Relaxed structures from a DFT study of Be on Si's site in SiC (P63mc)

They can include metastable forms and reference structures, such as a clean host or a free molecule. Learned potentials proposed many of the starting structures, and made any amorphous part.

A periodic cell (BeC200Si199, charge -1, net moment 1 μB), relaxed in DD-r2SCAN (15.1% exact exchange):
400
Lattice="15.3472 0 0 -7.6736 13.291 0 0 0 20.0951" pbc="T T T"
Si 0 0.001 0.001
Si 3.074 0.002 0.004
Si 6.143 0.007 0.04
Si 9.201 0.004 0.006
Si 12.274 0.002 0.002
Si 1.536 2.657 0
Si 7.669 2.652 0.04
Si 10.737 2.66 0.003
Si 13.81 2.659 0.001
Si 0 5.317 0.001
Si 3.071 5.316 0
Si 6.139 5.312 0.004
Si 9.207 5.311 0.005
Si 12.276 5.316 0.001
Si -4.604 7.975 0.002
Si -1.536 7.976 0.001
Si 1.533 7.976 0.001
Si 4.604 7.974 0.001
Si 7.674 7.973 0.001
Si -6.137 10.634 0.001
Si -3.066 10.637 0.005
Si -0.005 10.637 0.003
Si 3.066 10.635 0.002
Si 6.138 10.634 0.001
C 4.464 2.739 1.827
C 9.205 0.002 1.884
C 12.276 0 1.885
C 1.526 2.658 1.884
C 7.673 2.665 1.884
C 10.745 2.658 1.885
C 13.81 2.658 1.884
C -3.07 5.317 1.884
C 0 5.316 1.884
C 3.066 5.324 1.884
C 6.144 5.321 1.885
C 9.206 5.321 1.887
C -4.605 7.975 1.885
C -1.535 7.975 1.884
C 1.534 7.976 1.884
C 4.605 7.977 1.885
C 7.674 7.977 1.884
C -3.074 10.632 1.887
C 0.001 10.631 1.885
C 3.069 10.634 1.885
C 6.138 10.633 1.884
C 9.207 10.632 1.884
C -4.605 13.285 1.885
C -1.541 13.288 1.884
C 7.672 13.289 1.885
Si -0.005 1.77 2.514
Si 3.064 1.752 2.525
Si 9.178 1.785 2.505
Si 12.271 1.773 2.512
Si -1.536 4.431 2.512
Si 1.536 4.429 2.513
Si 4.619 4.445 2.525
Si 7.67 4.396 2.509
Si 10.737 4.43 2.51
Si -3.071 7.089 2.511
Si -0.001 7.09 2.512
Si 3.069 7.094 2.514
Si 6.142 7.087 2.513
Si 9.208 7.085 2.512
Si -4.601 9.749 2.512
Si 4.602 9.749 2.512
Si 7.674 9.747 2.512
Si -1.537 9.752 2.51
Si 1.531 9.752 2.512
Si -6.136 12.403 2.513
Si -3.042 12.425 2.509
Si -0.026 12.425 2.505
Si 3.06 12.411 2.511
Si 6.136 12.406 2.512
Be 6.342 1.655 2.6
C -0.001 1.772 4.404
C 3.068 1.769 4.406
C 6.141 1.771 4.409
C 9.206 1.774 4.402
C 12.276 1.773 4.403
C -1.535 4.431 4.403
C 1.535 4.43 4.403
C 4.606 4.433 4.406
C 7.673 4.432 4.404
C 10.742 4.431 4.402
C -3.07 7.089 4.402
C 0 7.089 4.403
C 3.069 7.09 4.404
C 6.139 7.09 4.403
C 9.208 7.089 4.403
C -4.605 9.747 4.403
C -1.536 9.747 4.402
C 1.533 9.748 4.403
C 4.603 9.748 4.403
C 7.673 9.747 4.403
C -6.14 12.404 4.404
C -3.071 12.405 4.404
C -0.003 12.406 4.402
C 3.068 12.406 4.403
C 6.137 12.406 4.403
Si 0 0 5.022
Si 6.135 0.029 5.006
Si 9.2 0.005 5.016
Si 12.274 0.001 5.021
Si 4.635 2.641 5
Si 7.647 2.647 5.006
Si 1.539 2.656 5.022
Si 10.734 2.656 5.019
Si 13.81 2.658 5.022
Si 0.001 5.316 5.022
Si 3.074 5.314 5.022
Si 6.143 5.313 5.021
Si 9.203 5.312 5.02
Si 12.275 5.316 5.021
Si -4.606 7.975 5.021
Si -1.536 7.977 5.021
Si 1.534 7.977 5.022
Si 4.605 7.975 5.022
Si 7.674 7.974 5.022
Si -6.138 10.633 5.022
Si -3.069 10.64 5.02
Si -0.003 10.642 5.019
Si 3.067 10.636 5.021
Si 6.138 10.633 5.022
Si -4.599 13.289 5.021
C -0.001 0 6.908
C 3.069 0 6.909
C 9.207 0.001 6.906
C 12.277 0.001 6.908
C -1.535 2.659 6.908
C 1.534 2.659 6.908
C 4.601 2.66 6.904
C 7.677 2.661 6.91
C 10.743 2.659 6.907
C -3.07 5.317 6.907
C 0 5.317 6.907
C 3.069 5.317 6.908
C 6.139 5.317 6.908
C 9.209 5.317 6.908
C -4.604 7.975 6.908
C -1.535 7.975 6.907
C 1.534 7.975 6.908
C 4.604 7.975 6.908
C 7.673 7.975 6.908
C -6.139 10.633 6.908
C -3.07 10.632 6.908
C -0.001 10.633 6.907
C 3.068 10.634 6.908
C 6.138 10.633 6.908
C -1.536 13.287 6.91
Si 1.536 0.886 7.534
Si 4.608 0.888 7.53
Si 7.669 0.889 7.53
Si 10.739 0.887 7.533
Si 13.811 0.886 7.534
Si 0 3.544 7.534
Si 3.073 3.542 7.532
Si 6.139 3.54 7.53
Si 9.205 3.543 7.533
Si 12.275 3.544 7.534
Si -1.535 6.203 7.534
Si 1.535 6.203 7.534
Si 4.605 6.201 7.534
Si 7.673 6.201 7.534
Si 10.741 6.202 7.534
Si -3.07 8.862 7.534
Si -0.001 8.863 7.534
Si 3.069 8.862 7.534
Si 6.139 8.861 7.534
Si 9.208 8.861 7.534
Si -4.603 11.52 7.534
Si -1.535 11.523 7.533
Si 1.532 11.522 7.533
Si 4.603 11.52 7.534
Si 7.674 11.519 7.535
C 1.534 0.886 9.426
C 4.603 0.887 9.426
C 7.673 0.886 9.426
C 10.742 0.887 9.426
C 13.812 0.886 9.426
C -0.001 3.545 9.426
C 3.068 3.545 9.426
C 6.138 3.545 9.426
C 9.209 3.546 9.427
C 12.277 3.545 9.426
C -1.535 6.203 9.426
C 1.534 6.203 9.426
C 4.604 6.203 9.426
C 7.673 6.203 9.427
C 10.743 6.203 9.426
C -3.07 8.861 9.426
C 0 8.861 9.426
C 3.069 8.861 9.426
C 6.138 8.861 9.426
C 9.208 8.861 9.426
C -4.605 11.519 9.427
C -1.535 11.518 9.428
C 1.534 11.519 9.426
C 4.604 11.519 9.426
C 7.673 11.519 9.426
Si 0 0.001 10.046
Si 3.07 0.001 10.045
Si 6.138 0.001 10.044
Si 9.206 0.001 10.045
Si 12.276 0.001 10.046
Si -1.535 2.659 10.046
Si 1.535 2.659 10.045
Si 4.604 2.658 10.044
Si 7.673 2.658 10.044
Si 10.742 2.659 10.046
Si -3.07 5.317 10.046
Si 0 5.317 10.046
Si 3.069 5.316 10.045
Si 6.138 5.315 10.045
Si 9.208 5.316 10.046
Si -4.604 7.975 10.046
Si -1.535 7.975 10.046
Si 1.534 7.975 10.046
Si 4.604 7.975 10.046
Si 7.673 7.974 10.046
Si -6.139 10.633 10.046
Si -3.069 10.633 10.046
Si -0.001 10.634 10.046
Si 3.068 10.634 10.046
Si 6.138 10.633 10.046
C -0.001 0 11.931
C 3.069 0 11.931
C 6.138 0 11.931
C 9.208 0 11.931
C 12.277 0 11.931
C -1.535 2.659 11.931
C 1.534 2.658 11.931
C 4.604 2.659 11.931
C 7.673 2.659 11.931
C 10.743 2.658 11.931
C -3.07 5.317 11.931
C -0.001 5.317 11.931
C 3.069 5.317 11.931
C 6.138 5.317 11.931
C 9.208 5.317 11.931
C -4.605 7.975 11.931
C -1.535 7.975 11.931
C 1.534 7.975 11.931
C 4.604 7.975 11.931
C 7.673 7.975 11.931
C -6.14 10.633 11.931
C -3.07 10.633 11.931
C 0 10.633 11.931
C 3.069 10.633 11.931
C 6.138 10.633 11.931
Si -0.001 1.772 12.559
Si 3.07 1.772 12.559
Si 6.139 1.772 12.559
Si 9.207 1.772 12.56
Si 12.277 1.773 12.56
Si -1.535 4.431 12.56
Si 1.534 4.431 12.559
Si 4.604 4.43 12.559
Si 7.673 4.43 12.56
Si 10.742 4.431 12.56
Si -3.07 7.089 12.56
Si 0 7.089 12.56
Si 3.069 7.089 12.559
Si 6.138 7.089 12.56
Si 9.208 7.089 12.56
Si -4.605 9.747 12.56
Si -1.535 9.747 12.56
Si 1.534 9.747 12.56
Si 4.603 9.747 12.56
Si 7.673 9.747 12.56
Si -6.139 12.405 12.56
Si -3.069 12.406 12.56
Si -0.001 12.406 12.56
Si 3.068 12.406 12.56
Si 6.138 12.405 12.56
C -0.001 1.772 14.449
C 3.069 1.772 14.449
C 6.139 1.772 14.449
C 9.208 1.772 14.449
C 12.277 1.772 14.45
C -1.535 4.431 14.45
C 1.534 4.431 14.449
C 4.604 4.431 14.449
C 7.673 4.431 14.449
C 10.743 4.431 14.45
C -3.07 7.089 14.45
C 0 7.089 14.45
C 3.069 7.089 14.449
C 6.138 7.089 14.45
C 9.208 7.089 14.45
C -4.605 9.747 14.45
C -1.535 9.747 14.45
C 1.534 9.747 14.45
C 4.604 9.747 14.45
C -6.139 12.405 14.45
C -3.07 12.405 14.449
C 0 12.405 14.449
C 6.138 12.405 14.45
C 7.673 9.747 14.45
C 3.069 12.405 14.45
Si 0 0 15.072
Si 3.07 0 15.072
Si 6.139 0.001 15.073
Si 9.207 0.001 15.074
Si 12.277 0 15.072
Si -1.536 2.658 15.072
Si 1.534 2.658 15.07
Si 4.605 2.658 15.072
Si 7.673 2.658 15.073
Si 10.742 2.658 15.073
Si -3.07 5.317 15.072
Si 0 5.317 15.071
Si 3.07 5.317 15.07
Si 6.139 5.316 15.072
Si 9.207 5.317 15.073
Si -4.605 7.975 15.072
Si -1.535 7.975 15.072
Si 1.534 7.975 15.072
Si 4.604 7.975 15.072
Si 7.673 7.975 15.072
Si -6.139 10.633 15.072
Si -3.07 10.634 15.073
Si -0.001 10.634 15.073
Si 3.069 10.634 15.072
Si 6.138 10.633 15.072
C -0.001 0 16.955
C 3.069 0 16.954
C 6.139 0 16.953
C 9.207 0.001 16.955
C 12.277 0 16.955
C -1.535 2.658 16.955
C 1.533 2.658 16.952
C 4.605 2.658 16.954
C 7.674 2.658 16.953
C 10.742 2.658 16.954
C -3.07 5.317 16.955
C 0 5.317 16.955
C 3.069 5.318 16.952
C 6.139 5.317 16.954
C 9.208 5.317 16.954
C -4.605 7.975 16.955
C -1.535 7.975 16.955
C 1.534 7.975 16.955
C 4.604 7.975 16.955
C 7.673 7.975 16.955
C -6.139 10.633 16.955
C -3.07 10.633 16.954
C 0 10.633 16.954
C 3.069 10.633 16.955
C 6.138 10.633 16.955
Si 1.536 0.886 17.585
Si 4.607 0.884 17.588
Si 7.671 0.887 17.594
Si 10.741 0.887 17.587
Si 13.811 0.886 17.585
Si 0 3.544 17.584
Si 3.069 3.545 17.579
Si 6.142 3.543 17.588
Si 9.206 3.544 17.59
Si 12.276 3.544 17.585
Si -1.536 6.203 17.585
Si 1.535 6.203 17.584
Si 4.605 6.202 17.585
Si 7.674 6.202 17.586
Si 10.741 6.202 17.586
Si -3.07 8.862 17.586
Si -0.001 8.863 17.585
Si 3.069 8.862 17.585
Si 6.139 8.861 17.585
Si 9.208 8.861 17.585
Si -4.603 11.519 17.586
Si -1.535 11.521 17.59
Si 1.533 11.521 17.587
Si 4.603 11.52 17.586
Si 7.673 11.519 17.585
C 1.534 0.886 19.474
C 4.606 0.883 19.471
C 7.672 0.887 19.475
C 10.742 0.887 19.474
C 13.812 0.886 19.474
C -0.001 3.544 19.473
C 3.064 3.548 19.464
C 6.142 3.545 19.471
C 9.206 3.544 19.47
C 12.277 3.545 19.473
C -1.535 6.203 19.474
C 1.534 6.203 19.473
C 4.604 6.203 19.474
C 7.673 6.202 19.474
C 10.742 6.203 19.474
C -3.07 8.861 19.474
C 0 8.861 19.473
C 3.069 8.861 19.474
C 6.138 8.861 19.474
C 9.208 8.861 19.474
C -4.604 11.52 19.474
C -1.536 11.521 19.47
C 1.534 11.52 19.474
C 4.603 11.519 19.474
C 7.673 11.519 19.474
Si 4.614 2.653 20.077

A periodic cell (BeC200Si199, charge -2), relaxed in DD-r2SCAN (15.1% exact exchange):
400
Lattice="15.3472 0 0 -7.6736 13.291 0 0 0 20.0951" pbc="T T T"
Si 0 0 0.002
Si 3.073 0.002 0.003
Si 6.144 0.006 0.007
Si 9.202 0.006 0.007
Si 12.274 0.002 0.003
Si 1.538 2.661 0.003
Si 4.614 2.664 0.01
Si 10.733 2.664 0.01
Si 13.809 2.661 0.003
Si 0 5.318 0.003
Si 3.076 5.319 0.007
Si 12.27 5.319 0.007
Si -1.536 7.974 0.002
Si 1.535 7.974 0.002
Si 4.605 7.968 0.007
Si 7.673 7.964 0.01
Si 10.741 7.968 0.007
Si -3.069 10.633 0.003
Si -0.001 10.635 0.002
Si 3.068 10.633 0.003
Si 6.138 10.629 0.003
Si 9.208 10.629 0.003
Si 7.673 2.667 0.053
Si 6.146 5.313 0.053
Si 9.201 5.313 0.053
C -0.001 0 1.885
C 3.068 0.001 1.885
C 12.278 0.001 1.885
C 7.673 2.641 1.883
C -1.535 2.658 1.885
C 1.534 2.658 1.885
C 4.605 2.659 1.885
C 10.741 2.659 1.885
C -3.065 5.313 1.887
C 0 5.315 1.885
C 3.064 5.313 1.887
C 6.124 5.325 1.883
C 9.222 5.325 1.883
C -4.605 7.981 1.887
C -1.535 7.975 1.884
C 1.534 7.975 1.884
C 4.604 7.981 1.887
C 7.673 7.974 1.885
C -6.14 10.634 1.885
C -3.071 10.634 1.885
C -0.001 10.633 1.884
C 3.07 10.634 1.885
C 6.139 10.634 1.885
C -1.541 13.288 1.887
C 1.54 13.288 1.887
Si -0.001 1.774 2.511
Si 3.081 1.779 2.51
Si 6.173 1.801 2.501
Si 9.173 1.801 2.501
Si 12.266 1.779 2.51
Si -1.54 4.433 2.51
Si 1.539 4.433 2.51
Si 4.646 4.447 2.501
Be 7.673 4.431 2.513
Si 10.7 4.447 2.501
Si 6.146 7.045 2.501
Si 9.201 7.045 2.501
Si -3.077 7.085 2.507
Si -0.001 7.088 2.51
Si 3.076 7.085 2.507
Si -4.605 9.741 2.51
Si -1.536 9.748 2.51
Si 1.535 9.748 2.51
Si 4.604 9.741 2.51
Si 7.673 9.734 2.51
Si -6.138 12.404 2.511
Si -3.065 12.409 2.51
Si -0.001 12.414 2.507
Si 3.064 12.409 2.51
Si 6.137 12.404 2.511
C 0 1.773 4.403
C 3.069 1.773 4.403
C 6.14 1.773 4.401
C 9.207 1.773 4.401
C 12.277 1.773 4.403
C -1.535 4.431 4.403
C 1.534 4.431 4.403
C 4.605 4.431 4.401
C 7.673 4.431 4.425
C 10.741 4.431 4.401
C -3.07 7.089 4.402
C 0 7.089 4.402
C 3.069 7.089 4.402
C 6.138 7.088 4.401
C 9.208 7.088 4.401
C -4.604 9.747 4.403
C -1.535 9.747 4.402
C 1.534 9.747 4.402
C 4.603 9.747 4.403
C 7.673 9.747 4.403
C -6.139 12.405 4.403
C -3.07 12.405 4.403
C -0.001 12.406 4.402
C 3.069 12.405 4.403
C 6.138 12.405 4.403
Si -0.001 0 5.019
Si 3.071 0.003 5.018
Si 6.141 0.012 5.015
Si 9.206 0.012 5.015
Si 12.275 0.003 5.018
Si 1.537 2.659 5.018
Si 4.614 2.664 5.011
Si 7.673 2.699 4.996
Si 10.732 2.664 5.011
Si 13.809 2.659 5.018
Si -0.001 5.315 5.019
Si 3.081 5.313 5.015
Si 6.173 5.297 4.996
Si 9.173 5.297 4.996
Si 12.266 5.313 5.015
Si -1.538 7.973 5.018
Si 1.537 7.973 5.018
Si 4.613 7.967 5.015
Si 7.673 7.963 5.011
Si 10.733 7.967 5.015
Si -3.072 10.634 5.019
Si -0.001 10.637 5.018
Si 3.07 10.634 5.019
Si 6.139 10.63 5.018
Si 9.207 10.63 5.018
C -0.001 0 6.907
C 3.069 0 6.907
C 6.139 0 6.907
C 9.208 0 6.907
C 12.277 0 6.907
C -1.535 2.659 6.907
C 1.534 2.659 6.907
C 4.604 2.659 6.906
C 7.673 2.652 6.911
C 10.742 2.659 6.906
C -3.069 5.317 6.907
C -0.001 5.317 6.907
C 3.068 5.318 6.907
C 6.133 5.32 6.911
C 9.214 5.32 6.911
C -4.604 7.975 6.907
C -1.535 7.975 6.907
C 1.534 7.975 6.907
C 4.603 7.975 6.907
C 7.673 7.974 6.906
C -6.139 10.633 6.907
C -3.07 10.633 6.907
C -0.001 10.633 6.907
C 3.069 10.633 6.907
C 6.138 10.633 6.907
Si 1.535 0.887 7.532
Si 4.606 0.89 7.53
Si 7.673 0.892 7.531
Si 10.74 0.89 7.53
Si 13.811 0.887 7.532
Si -0.001 3.545 7.532
Si 3.073 3.545 7.53
Si 6.144 3.548 7.526
Si 9.202 3.548 7.526
Si 12.273 3.545 7.53
Si -1.537 6.202 7.531
Si 1.536 6.202 7.531
Si 4.609 6.2 7.531
Si 7.673 6.196 7.526
Si 10.737 6.2 7.531
Si -3.072 8.86 7.531
Si -0.001 8.861 7.531
Si 3.071 8.86 7.531
Si 6.14 8.857 7.53
Si 9.206 8.857 7.53
Si -4.605 11.519 7.532
Si -1.535 11.522 7.531
Si 1.534 11.522 7.531
Si 4.604 11.519 7.532
Si 7.673 11.518 7.532
C 1.534 0.886 9.426
C 4.604 0.886 9.426
C 7.673 0.884 9.428
C 10.742 0.886 9.426
C 13.812 0.886 9.426
C -0.001 3.545 9.426
C 3.069 3.545 9.426
C 6.138 3.544 9.427
C 9.208 3.544 9.427
C 12.277 3.545 9.426
C -1.535 6.203 9.426
C 1.534 6.203 9.426
C 4.602 6.204 9.428
C 7.673 6.203 9.426
C 10.745 6.204 9.428
C -3.07 8.861 9.426
C 0 8.861 9.425
C 3.069 8.861 9.426
C 6.138 8.861 9.426
C 9.208 8.861 9.426
C -4.605 11.519 9.426
C -1.535 11.519 9.426
C 1.534 11.519 9.426
C 4.604 11.519 9.426
C 7.673 11.519 9.426
Si -0.001 0 10.045
Si 3.07 0.001 10.044
Si 6.139 0.001 10.045
Si 9.207 0.001 10.045
Si 12.276 0.001 10.044
Si -1.536 2.659 10.044
Si 1.535 2.659 10.044
Si 4.606 2.66 10.044
Si 7.673 2.659 10.043
Si 10.741 2.66 10.044
Si -3.071 5.317 10.045
Si -0.001 5.317 10.044
Si 3.07 5.317 10.045
Si 6.139 5.317 10.043
Si 9.207 5.317 10.043
Si -4.605 7.974 10.045
Si -1.535 7.975 10.044
Si 1.534 7.975 10.044
Si 4.604 7.974 10.045
Si 7.673 7.973 10.044
Si -6.139 10.632 10.044
Si -3.07 10.633 10.044
Si -0.001 10.634 10.044
Si 3.069 10.633 10.044
Si 6.138 10.632 10.044
C -0.001 0 11.931
C 3.069 0 11.931
C 6.138 0 11.931
C 9.208 0 11.931
C 12.277 0 11.931
C -1.535 2.658 11.931
C 1.534 2.658 11.931
C 4.603 2.659 11.931
C 7.673 2.658 11.931
C 10.743 2.658 11.931
C -3.07 5.317 11.931
C -0.001 5.317 11.931
C 3.069 5.317 11.931
C 6.138 5.317 11.931
C 9.208 5.317 11.931
C -4.605 7.975 11.931
C -1.535 7.975 11.931
C 1.534 7.975 11.931
C 4.604 7.975 11.931
C 7.673 7.975 11.931
C -6.14 10.633 11.931
C -3.07 10.633 11.931
C -0.001 10.633 11.931
C 3.069 10.633 11.931
C 6.138 10.633 11.931
Si -0.001 1.773 12.56
Si 3.07 1.773 12.56
Si 6.139 1.773 12.561
Si 9.207 1.773 12.561
Si 12.276 1.773 12.56
Si -1.536 4.431 12.56
Si 1.534 4.431 12.56
Si 4.605 4.431 12.561
Si 7.673 4.431 12.561
Si 10.741 4.431 12.561
Si -3.071 7.089 12.56
Si -0.001 7.089 12.56
Si 3.069 7.089 12.56
Si 6.139 7.088 12.561
Si 9.207 7.088 12.561
Si -4.605 9.747 12.56
Si -1.535 9.747 12.56
Si 1.534 9.747 12.56
Si 4.604 9.747 12.56
Si 7.673 9.746 12.56
Si -6.139 12.405 12.56
Si -3.07 12.406 12.56
Si -0.001 12.406 12.56
Si 3.069 12.406 12.56
Si 6.138 12.405 12.56
C -0.001 1.772 14.45
C 6.139 1.773 14.45
C 9.208 1.773 14.45
C -1.535 4.43 14.449
C 1.534 4.431 14.449
C 4.604 4.431 14.45
C 7.673 4.431 14.45
C 10.742 4.431 14.45
C -3.07 7.089 14.449
C -0.001 7.089 14.449
C 3.069 7.089 14.449
C 6.139 7.089 14.45
C 9.208 7.089 14.45
C -4.605 9.747 14.449
C -1.535 9.747 14.449
C 1.534 9.747 14.449
C 4.604 9.747 14.449
C -6.139 12.405 14.45
C -3.07 12.405 14.449
C 0 12.405 14.449
C 3.069 12.405 14.449
C 6.138 12.405 14.45
C 3.069 1.773 14.45
C 12.277 1.773 14.45
C 7.673 9.747 14.45
Si -0.001 0 15.073
Si 3.069 0.001 15.074
Si 6.138 0.001 15.074
Si 9.208 0.001 15.074
Si 12.277 0.001 15.074
Si -1.536 2.659 15.074
Si 1.535 2.659 15.074
Si 4.605 2.659 15.076
Si 7.673 2.66 15.078
Si 10.741 2.659 15.076
Si -3.071 5.316 15.074
Si -0.001 5.316 15.073
Si 3.07 5.316 15.074
Si 6.139 5.316 15.078
Si 9.207 5.316 15.078
Si -1.536 7.975 15.073
Si 1.535 7.975 15.073
Si 4.605 7.975 15.074
Si 7.673 7.973 15.076
Si 10.742 7.974 15.074
Si -6.14 10.633 15.074
Si -3.07 10.633 15.073
Si 0 10.634 15.073
Si 3.069 10.633 15.073
Si 6.139 10.633 15.074
C -0.001 0 16.955
C 3.069 0.001 16.955
C 6.138 0 16.953
C 9.208 0 16.953
C 12.277 0.001 16.955
C -1.535 2.659 16.955
C 1.534 2.659 16.955
C 4.605 2.659 16.956
C 7.673 2.659 16.955
C 10.741 2.659 16.956
C -3.07 5.316 16.953
C 0 5.317 16.955
C 3.069 5.316 16.953
C 6.139 5.317 16.955
C 9.207 5.317 16.955
C -4.605 7.975 16.953
C -1.535 7.975 16.955
C 1.534 7.975 16.955
C 4.604 7.975 16.953
C 7.673 7.974 16.956
C -6.139 10.633 16.955
C -3.07 10.633 16.955
C 0 10.633 16.955
C 3.069 10.633 16.955
C 6.138 10.633 16.955
Si 1.535 0.887 17.587
Si 4.606 0.888 17.59
Si 7.673 0.889 17.593
Si 10.741 0.888 17.59
Si 13.811 0.887 17.587
Si 0 3.545 17.587
Si 3.072 3.545 17.59
Si 6.142 3.547 17.601
Si 9.204 3.547 17.601
Si 12.274 3.545 17.59
Si -1.537 6.202 17.588
Si 1.536 6.202 17.588
Si 4.606 6.201 17.593
Si 7.673 6.199 17.601
Si 10.74 6.202 17.593
Si -3.072 8.86 17.588
Si 0 8.861 17.587
Si 3.071 8.86 17.588
Si 6.139 8.858 17.59
Si 9.207 8.858 17.59
Si -4.605 11.519 17.587
Si -1.535 11.521 17.588
Si 1.534 11.521 17.588
Si 4.604 11.519 17.587
Si 7.673 11.518 17.587
C 1.534 0.886 19.474
C 4.604 0.887 19.474
C 7.673 0.886 19.468
C 10.742 0.887 19.474
C 13.812 0.886 19.474
C 0 3.544 19.475
C 3.069 3.545 19.475
C 6.14 3.546 19.478
C 9.206 3.546 19.478
C 12.277 3.545 19.474
C -1.535 6.202 19.474
C 1.534 6.202 19.474
C 4.603 6.203 19.468
C 7.673 6.201 19.478
C 10.743 6.203 19.468
C -3.07 8.862 19.474
C -0.001 8.861 19.473
C 3.069 8.862 19.474
C 6.138 8.861 19.474
C 9.208 8.861 19.474
C -4.605 11.519 19.475
C -1.536 11.519 19.474
C 1.535 11.519 19.474
C 4.604 11.52 19.475
C 7.673 11.519 19.474
